Relaxed structures: P4/mmm TiAlN2(001) [rock salt (100)] on P6/mmm La10Si8O3(10-10)

12 cells of TiAlN2(001) on 2 of La10Si8O3(10-10), with [130] along [0001]; the film is strained by +4.2% and −4.5% in the plane and +0.7% along its normal. The learned potential PET-MAD placed the film on the substrate, for up to three pairs of terminations. DFT then relaxed up to 6 Å on each side of the interface, with the rest of the substrate held and the rest of the film rigid, and the same atoms of each slab alone.

The strained slab of P4/mmm TiAlN2(001) [rock salt (100)] alone (36 Al, 72 N and 36 Ti atoms), relaxed in r2SCAN+rVV10:
144
Lattice="-9.3251 0 0 -4.6626 -10.943 0 0 0 24" pbc="T T F"
N -5.236 -10.634 6.717
N -7.956 -9.722 6.717
N -10.675 -8.811 6.717
N -4.071 -7.899 6.717
N -6.79 -6.987 6.717
N -9.51 -6.075 6.717
N -2.905 -5.163 6.717
N -5.624 -4.251 6.717
N -8.345 -3.339 6.717
N -1.739 -2.427 6.717
N -4.459 -1.516 6.717
N -7.179 -0.603 6.717
Al -9.875 -10.623 6.825
Al -12.594 -9.711 6.825
Al -5.989 -8.799 6.825
Al -8.709 -7.887 6.825
Al -11.429 -6.976 6.824
Al -4.823 -6.063 6.824
Al -7.543 -5.151 6.824
Al -10.263 -4.24 6.825
Al -3.657 -3.328 6.825
Al -6.378 -2.416 6.825
Al -9.097 -1.504 6.825
Al -2.492 -0.592 6.825
N -9.889 -10.63 8.884
Ti -5.227 -10.63 8.887
N -12.609 -9.719 8.884
Ti -7.947 -9.718 8.887
Ti -10.666 -8.807 8.886
N -6.004 -8.807 8.884
N -8.724 -7.895 8.884
Ti -4.061 -7.895 8.886
N -11.444 -6.983 8.884
Ti -6.781 -6.983 8.886
Ti -9.501 -6.071 8.886
N -4.838 -6.071 8.884
N -7.558 -5.159 8.884
Ti -2.896 -5.159 8.886
N -10.278 -4.247 8.884
Ti -5.615 -4.247 8.887
Ti -8.335 -3.335 8.887
N -3.673 -3.335 8.884
N -6.392 -2.423 8.884
Ti -1.73 -2.423 8.887
N -9.112 -1.511 8.884
Ti -4.45 -1.511 8.887
Ti -7.17 -0.599 8.887
N -2.507 -0.599 8.884
Al -9.888 -10.63 10.991
N -5.227 -10.631 10.997
Al -12.608 -9.718 10.991
N -7.947 -9.719 10.997
N -10.666 -8.807 10.997
Al -6.003 -8.806 10.991
Al -8.723 -7.895 10.991
N -4.061 -7.895 10.997
Al -11.443 -6.983 10.991
N -6.781 -6.983 10.997
N -9.501 -6.071 10.997
Al -4.837 -6.071 10.991
Al -7.557 -5.159 10.991
N -2.895 -5.159 10.997
Al -10.277 -4.247 10.991
N -5.615 -4.247 10.997
N -8.335 -3.335 10.997
Al -3.672 -3.335 10.991
Al -6.391 -2.423 10.991
N -1.73 -2.423 10.997
Al -9.111 -1.511 10.991
N -4.449 -1.511 10.997
N -7.169 -0.6 10.997
Al -2.506 -0.599 10.991
N -9.889 -10.631 13.098
Ti -5.226 -10.631 13.098
N -12.609 -9.719 13.098
Ti -7.946 -9.719 13.098
Ti -10.666 -8.807 13.098
N -6.004 -8.807 13.098
N -8.723 -7.895 13.098
Ti -4.061 -7.895 13.098
N -11.443 -6.983 13.098
Ti -6.781 -6.983 13.098
Ti -9.501 -6.071 13.098
N -4.838 -6.071 13.098
N -7.558 -5.159 13.098
Ti -2.895 -5.159 13.098
N -10.278 -4.247 13.098
Ti -5.615 -4.247 13.098
Ti -8.335 -3.336 13.098
N -3.672 -3.336 13.098
N -6.392 -2.424 13.098
Ti -1.73 -2.424 13.098
N -9.112 -1.512 13.098
Ti -4.449 -1.512 13.098
Ti -7.169 -0.6 13.098
N -2.507 -0.6 13.098
Al -9.884 -10.628 15.185
N -5.23 -10.631 15.183
Al -12.604 -9.716 15.185
N -7.95 -9.72 15.183
N -10.669 -8.808 15.183
Al -5.999 -8.804 15.185
Al -8.719 -7.892 15.185
N -4.064 -7.896 15.183
Al -11.438 -6.98 15.185
N -6.784 -6.984 15.183
N -9.504 -6.072 15.183
Al -4.833 -6.068 15.185
Al -7.553 -5.156 15.185
N -2.898 -5.16 15.183
Al -10.273 -4.244 15.185
N -5.618 -4.248 15.183
N -8.338 -3.336 15.183
Al -3.667 -3.332 15.185
Al -6.387 -2.421 15.185
N -1.733 -2.424 15.183
Al -9.107 -1.508 15.185
N -4.453 -1.512 15.183
N -7.173 -0.6 15.183
Al -2.502 -0.597 15.185
N -9.89 -10.63 17.246
Ti -5.227 -10.63 17.197
N -12.609 -9.718 17.246
Ti -7.947 -9.718 17.197
Ti -10.667 -8.806 17.197
N -6.004 -8.806 17.246
N -8.724 -7.894 17.246
Ti -4.061 -7.895 17.197
N -11.444 -6.982 17.246
Ti -6.781 -6.983 17.197
Ti -9.501 -6.071 17.197
N -4.838 -6.07 17.246
N -7.558 -5.158 17.246
Ti -2.896 -5.159 17.197
N -10.278 -4.246 17.246
Ti -5.616 -4.247 17.197
Ti -8.335 -3.335 17.197
N -3.673 -3.334 17.246
N -6.393 -2.422 17.246
Ti -1.73 -2.423 17.197
N -9.112 -1.511 17.246
Ti -4.45 -1.511 17.197
Ti -7.17 -0.599 17.197
N -2.507 -0.599 17.246
